Relaxed structures from a DFT study of CCHCHCO adsorbed on Ru(0001)

They can include metastable forms and reference structures, such as a clean host or a free molecule. Learned potentials proposed many of the starting structures, and made any amorphous part.

A slab (C4H2ORu64), relaxed in rev-vdW-DF2 with the first 32 atoms held:
71
Lattice="10.8425 0 0 -5.4212 9.3898 0 0 0 22.5" pbc="T T F"
Ru 0 1.565 6
Ru 2.711 1.565 6
Ru 5.421 1.565 6
Ru 8.132 1.565 6
Ru -1.355 3.912 6
Ru 1.355 3.912 6
Ru 4.066 3.912 6
Ru 6.777 3.912 6
Ru -2.711 6.26 6
Ru 0 6.26 6
Ru 2.711 6.26 6
Ru 5.421 6.26 6
Ru -4.066 8.607 6
Ru -1.355 8.607 6
Ru 1.355 8.607 6
Ru 4.066 8.607 6
Ru 1.355 0.783 8.138
Ru 4.066 0.783 8.138
Ru 6.777 0.783 8.138
Ru 9.487 0.783 8.138
Ru 0 3.13 8.138
Ru 2.711 3.13 8.138
Ru 5.421 3.13 8.138
Ru 8.132 3.13 8.138
Ru -1.355 5.477 8.138
Ru 1.355 5.477 8.138
Ru 4.066 5.477 8.138
Ru 6.777 5.477 8.138
Ru -2.711 7.825 8.138
Ru 0 7.825 8.138
Ru 2.711 7.825 8.138
Ru 5.421 7.825 8.138
Ru -1.345 3.896 10.25
Ru 0.009 6.245 10.236
Ru 0.011 1.552 10.277
Ru 2.713 1.561 10.27
Ru 5.429 1.565 10.271
Ru 8.134 1.562 10.275
Ru 1.355 3.918 10.273
Ru 4.069 3.91 10.265
Ru 6.782 3.911 10.268
Ru -2.689 6.254 10.262
Ru 2.708 6.256 10.278
Ru 5.426 6.257 10.271
Ru -4.057 8.601 10.27
Ru -1.358 8.611 10.267
Ru 1.379 8.611 10.261
Ru 4.083 8.61 10.275
Ru 1.364 0.787 12.333
Ru 4.067 0.817 12.327
Ru 6.785 0.792 12.326
Ru 9.492 0.789 12.331
Ru 0 3.089 12.329
Ru 2.7 3.146 12.336
Ru 5.408 3.119 12.323
Ru 8.137 3.101 12.328
Ru 4.023 5.474 12.328
Ru 2.756 7.845 12.327
Ru 5.402 7.838 12.324
Ru 0.007 7.897 12.339
Ru -1.398 5.427 12.44
Ru 1.409 5.474 12.433
Ru 6.757 5.465 12.353
Ru -2.68 7.869 12.421
C 0.034 6.263 13.63
C -2.531 6.215 14.011
O 7.176 5.702 14.377
C -0.433 7.327 14.464
C -1.892 7.363 14.593
H 0.201 7.873 15.167
H -2.382 7.935 15.388

A slab (C4H2ORu64), relaxed in rev-vdW-DF2 with the first 32 atoms held:
71
Lattice="10.8425 0 0 -5.4212 9.3898 0 0 0 22.5" pbc="T T F"
Ru 0 1.565 6
Ru 2.711 1.565 6
Ru 5.421 1.565 6
Ru 8.132 1.565 6
Ru -1.355 3.912 6
Ru 1.355 3.912 6
Ru 4.066 3.912 6
Ru 6.777 3.912 6
Ru -2.711 6.26 6
Ru 0 6.26 6
Ru 2.711 6.26 6
Ru 5.421 6.26 6
Ru -4.066 8.607 6
Ru -1.355 8.607 6
Ru 1.355 8.607 6
Ru 4.066 8.607 6
Ru 1.355 0.783 8.138
Ru 4.066 0.783 8.138
Ru 6.777 0.783 8.138
Ru 9.487 0.783 8.138
Ru 0 3.13 8.138
Ru 2.711 3.13 8.138
Ru 5.421 3.13 8.138
Ru 8.132 3.13 8.138
Ru -1.355 5.477 8.138
Ru 1.355 5.477 8.138
Ru 4.066 5.477 8.138
Ru 6.777 5.477 8.138
Ru -2.711 7.825 8.138
Ru 0 7.825 8.138
Ru 2.711 7.825 8.138
Ru 5.421 7.825 8.138
Ru 4.077 8.589 10.231
Ru 0.004 1.553 10.26
Ru 2.723 1.564 10.269
Ru 5.42 1.566 10.269
Ru 8.146 1.555 10.265
Ru -1.353 3.909 10.265
Ru 1.363 3.907 10.274
Ru 4.074 3.895 10.274
Ru 6.784 3.91 10.275
Ru -2.706 6.256 10.265
Ru 0.005 6.255 10.27
Ru 2.716 6.261 10.275
Ru 5.427 6.259 10.281
Ru -4.066 8.609 10.268
Ru -1.347 8.603 10.267
Ru 1.373 8.605 10.274
Ru 1.392 0.805 12.329
Ru 4.061 0.768 12.329
Ru 6.73 0.777 12.325
Ru 0.031 3.136 12.318
Ru 2.712 3.121 12.332
Ru 5.41 3.131 12.326
Ru 4.067 5.437 12.33
Ru -1.345 5.498 12.325
Ru 1.358 5.481 12.334
Ru 6.763 5.506 12.331
Ru -2.728 7.827 12.334
Ru 0.02 7.822 12.331
Ru 8.145 3.132 12.373
Ru 2.647 7.768 12.402
Ru 5.492 7.782 12.405
Ru 9.46 0.833 12.465
C 4.099 8.513 13.627
C 8.901 1.506 14.309
O 8.422 2.688 14.422
C 3.888 8.698 15.036
C 8.986 0.586 15.416
H 3.956 7.86 15.735
H 8.748 0.894 16.437

A slab (C4H2ORu64), relaxed in rev-vdW-DF2 with the first 32 atoms held:
71
Lattice="10.8425 0 0 -5.4212 9.3898 0 0 0 22.5" pbc="T T F"
Ru 0 1.565 6
Ru 2.711 1.565 6
Ru 5.421 1.565 6
Ru 8.132 1.565 6
Ru -1.355 3.912 6
Ru 1.355 3.912 6
Ru 4.066 3.912 6
Ru 6.777 3.912 6
Ru -2.711 6.26 6
Ru 0 6.26 6
Ru 2.711 6.26 6
Ru 5.421 6.26 6
Ru -4.066 8.607 6
Ru -1.355 8.607 6
Ru 1.355 8.607 6
Ru 4.066 8.607 6
Ru 1.355 0.783 8.138
Ru 4.066 0.783 8.138
Ru 6.777 0.783 8.138
Ru 9.487 0.783 8.138
Ru 0 3.13 8.138
Ru 2.711 3.13 8.138
Ru 5.421 3.13 8.138
Ru 8.132 3.13 8.138
Ru -1.355 5.477 8.138
Ru 1.355 5.477 8.138
Ru 4.066 5.477 8.138
Ru 6.777 5.477 8.138
Ru -2.711 7.825 8.138
Ru 0 7.825 8.138
Ru 2.711 7.825 8.138
Ru 5.421 7.825 8.138
Ru 5.42 1.548 10.293
Ru -0.004 1.563 10.266
Ru 2.717 1.561 10.269
Ru 8.139 1.557 10.272
Ru -1.345 3.909 10.267
Ru 1.363 3.909 10.265
Ru 4.081 3.918 10.28
Ru 6.769 3.898 10.268
Ru -2.715 6.237 10.252
Ru 0.008 6.259 10.265
Ru 2.729 6.256 10.266
Ru 5.432 6.26 10.257
Ru -4.065 8.605 10.27
Ru -1.333 8.602 10.251
Ru 1.356 8.604 10.273
Ru 4.076 8.602 10.281
Ru 6.8 0.775 12.329
Ru 9.455 0.808 12.329
Ru 1.389 0.857 12.347
Ru -0.001 3.142 12.321
Ru 5.424 3.09 12.335
Ru 8.133 3.14 12.331
Ru 2.73 3.184 12.323
Ru -1.367 5.476 12.328
Ru 1.386 5.488 12.329
Ru -2.63 7.784 12.344
Ru 0.009 7.796 12.325
Ru 2.677 7.852 12.327
Ru 4.032 0.784 12.379
Ru 4.017 5.435 12.414
Ru 6.874 5.41 12.392
Ru 5.379 7.915 12.476
C 5.5 6.146 13.598
C -3.465 8.672 13.935
O 2.501 0.478 14.192
C 5.359 7.168 14.588
C -4.7 8.353 14.637
H 4.476 7.152 15.237
H -5.067 9.147 15.3
